Relaxed point defects in Mg4PtRh6As6 (Im-3m)

Each is one defect in a periodic cell, named by the atoms that it adds and removes. Nearby atoms may have rearranged, and its site needn't be the most stable one. Unless it was free, the lattice is the bulk crystal's, which may come from another functional.

One interstitial He atom (As6HeMg4PtRh6), relaxed in r2SCAN with the lattice free:
18
Lattice="4.1205 4.098 -4.098 4.098 4.1205 4.098 4.0755 -4.0756 4.0755" pbc="T T T"
He 5.443 2.735 -2.725
Mg 6.424 1.753 -1.744
As 2.565 0.084 -0.075
Pt 8.071 0.107 -0.097
As 8.093 5.612 -0.075
As 5.468 0.007 0.003
Rh 4.042 2.099 -0.038
As 8.171 2.71 0.003
Rh 6.079 4.135 -0.038
Mg 6.091 -1.988 1.997
Rh 4.01 0.037 2.009
Mg 6.067 2.11 2.043
Mg 10.165 2.087 1.997
Rh 8.14 4.167 2.009
As 8.071 0.107 2.593
Rh 6.056 0.069 4.07
Rh 8.108 2.121 4.07
As 8.148 0.029 5.496
